Relaxed crystal structures

NiTi2S4 (C2/m), relaxed in r2SCAN:
{"group": "C2/m", "cell": {"a": 12.758, "b": 3.411, "c": 5.901, "beta": 117.48}, "sites": [["Ni", "2a", 0, 0, 0], ["Ti", "4i", 0.2575, 0, 0.2642], ["S", "4i", 0.12, 0, 0.447], ["S", "4i", 0.3757, 0, 0.0382]]}

BaNiS2 (P4/nmm), relaxed in r2SCAN:
{"group": "P4/nmm", "origin": 2, "cell": {"a": 4.489, "c": 8.888}, "sites": [["Ba", "2c", 0.25, 0.25, 0.1956], ["Ni", "2c", 0.25, 0.25, 0.5832], ["S", "2c", 0.25, 0.25, 0.8422], ["S", "2b", 0.75, 0.25, 0.5]]}

BaFeNiAs2 (I-4m2), relaxed in r2SCAN:
{"group": "I-4m2", "cell": {"a": 4.052, "c": 12.543}, "sites": [["Ba", "2a", 0, 0, 0], ["Fe", "2c", 0, 0.5, 0.25], ["Ni", "2d", 0, 0.5, 0.75], ["As", "4e", 0, 0, 0.3486]]}

MgNiSe2 (P-3m1), relaxed in r2SCAN:
{"group": "P-3m1", "cell": {"a": 3.765, "c": 6.048}, "sites": [["Ni", "1a", 0, 0, 0], ["Mg", "1b", 0, 0, 0.5], ["Se", "2d", "1/3", "2/3", 0.2296]]}

NiZr2S4 (C2/m), relaxed in r2SCAN:
{"group": "C2/m", "cell": {"a": 13.235, "b": 3.578, "c": 6.212, "beta": 118.61}, "sites": [["Ni", "2a", 0, 0, 0], ["Zr", "4i", 0.2596, 0, 0.2623], ["S", "4i", 0.1157, 0, 0.4335], ["S", "4i", 0.3808, 0, 0.0406]]}

FeNiAl2 (Fm-3m), relaxed in r2SCAN:
{"group": "Fm-3m", "cell": {"a": 5.743}, "sites": [["Fe", "4a", 0, 0, 0], ["Ni", "4b", 0.5, 0.5, 0.5], ["Al", "8c", 0.25, 0.25, 0.25]]}

FeNiGa2 (Fm-3m), relaxed in r2SCAN:
{"group": "Fm-3m", "cell": {"a": 5.797}, "sites": [["Fe", "4a", 0, 0, 0], ["Ni", "4b", 0.5, 0.5, 0.5], ["Ga", "8c", 0.25, 0.25, 0.25]]}

CaFeNiAs2 (I-4m2), relaxed in r2SCAN:
{"group": "I-4m2", "cell": {"a": 3.989, "c": 10.919}, "sites": [["Ca", "2a", 0, 0, 0], ["Fe", "2c", 0, 0.5, 0.25], ["Ni", "2d", 0, 0.5, 0.75], ["As", "4e", 0, 0, 0.3647]]}

NiTi2S4 (Pm), relaxed in r2SCAN:
{"group": "Pm", "cell": {"a": 5.913, "b": 6.9, "c": 6.183, "beta": 107.65}, "sites": [["Ni", "2c", 0, 0.2495, 0], ["Ti", "1a", 0.0231, 0, 0.5055], ["Ti", "1b", 0.9801, 0.5, 0.5011], ["Ti", "2c", 0.5055, 0.2641, 0.5008], ["S", "1a", 0.2573, 0, 0.2549], ["S", "1a", 0.7561, 0, 0.7468], ["S", "1b", 0.2449, 0.5, 0.2481], ["S", "1b", 0.7555, 0.5, 0.7615], ["S", "2c", 0.2429, 0.2513, 0.7463], ["S", "2c", 0.7643, 0.248, 0.2576]]}

CuNi2InS4 (I-42m), relaxed in r2SCAN:
{"group": "I-42m", "cell": {"a": 5.396, "c": 10.327}, "sites": [["Cu", "2a", 0, 0, 0], ["In", "2b", 0, 0, 0.5], ["Ni", "4d", 0, 0.5, 0.25], ["S", "8i", 0.2328, 0.2328, 0.1382]]}

NiHf2S4 (C2/m), relaxed in r2SCAN:
{"group": "C2/m", "cell": {"a": 13.154, "b": 3.552, "c": 6.148, "beta": 118.52}, "sites": [["Ni", "2a", 0, 0, 0], ["Hf", "4i", 0.2581, 0, 0.2606], ["S", "4i", 0.1173, 0, 0.4382], ["S", "4i", 0.3796, 0, 0.0416]]}
